Relaxed surfaces of HgAl2O4 (Fd-3m)

Miller indices refer to the conventional cell with roughly a = 8.5 Å. A slab's termination, or an adsorbate's site, needn't be the most stable one. Unless it was free, the lattice is the bulk crystal's, which may come from another functional.

A (100) slab (24 Al, 12 Hg and 48 O atoms), relaxed in r2SCAN with the first 28 atoms held:
84
Lattice="5.9815 0 0 0 11.9631 0 0 0 25.9592" pbc="T T F"
Hg 1.495 2.991 11.3
Hg 1.495 8.972 11.3
O 4.486 1.23 12.169
O 4.486 4.752 12.169
O 4.486 7.211 12.169
O 4.486 10.733 12.169
Al 0 0 12.357
Al 2.991 0 12.357
Al 0 5.982 12.357
Al 2.991 5.982 12.357
O 1.495 1.23 12.545
O 1.495 4.752 12.545
O 1.495 7.211 12.545
O 1.495 10.733 12.545
Hg 4.486 2.991 13.414
Hg 4.486 8.972 13.414
O 0.266 0 14.284
O 2.725 0 14.284
O 0.266 5.982 14.284
O 2.725 5.982 14.284
Al 1.495 1.495 14.472
Al 1.495 4.486 14.472
Al 1.495 7.477 14.472
Al 1.495 10.468 14.472
O 0.266 2.991 14.66
O 2.725 2.991 14.66
O 0.266 8.972 14.66
O 2.725 8.972 14.66
Hg 4.449 0 6.402
Hg 4.487 5.982 7.459
O 4.487 3.974 7.664
O 4.487 7.989 7.664
O 1.495 1.822 7.863
O 1.495 10.141 7.863
O 1.496 4.037 8.066
O 1.496 7.926 8.066
Al 0.023 2.872 8.245
Al 2.968 2.872 8.246
Al 0.023 9.092 8.245
Al 2.968 9.091 8.246
O 4.486 1.673 8.339
O 4.486 10.29 8.339
Hg 1.496 5.982 8.424
Hg 1.495 0 8.946
O 3.3 3.078 10.041
O 5.672 3.078 10.041
O 3.3 8.885 10.041
O 5.672 8.885 10.041
Al 4.486 1.438 10.241
Al 4.486 10.525 10.241
O 3.239 5.982 10.321
O 5.733 5.982 10.321
O 3.213 0 10.419
O 5.759 0 10.419
Al 4.486 4.538 10.387
Al 4.486 7.426 10.387
Hg 4.489 0 15.526
Hg 4.485 5.982 15.538
O 1.495 1.718 16.418
O 1.496 4.278 16.405
O 1.496 7.686 16.405
O 1.495 10.245 16.418
O 4.478 1.813 16.618
Al 0.067 2.973 16.599
Al 2.922 2.973 16.599
Al 0.067 8.99 16.599
Al 2.922 8.99 16.599
O 4.478 10.15 16.618
O 4.489 4.191 16.665
O 4.489 7.772 16.665
Hg 1.487 5.982 17.962
Hg 1.521 0 18.442
Al 4.493 1.522 18.415
Al 4.493 10.441 18.415
O 3.253 2.974 18.502
O 5.719 2.974 18.503
Al 4.484 4.407 18.473
Al 4.484 7.556 18.473
O 3.253 8.989 18.502
O 5.719 8.989 18.503
O 5.573 0 18.594
O 3.438 0 18.74
O 3.424 5.982 18.79
O 5.541 5.982 18.81
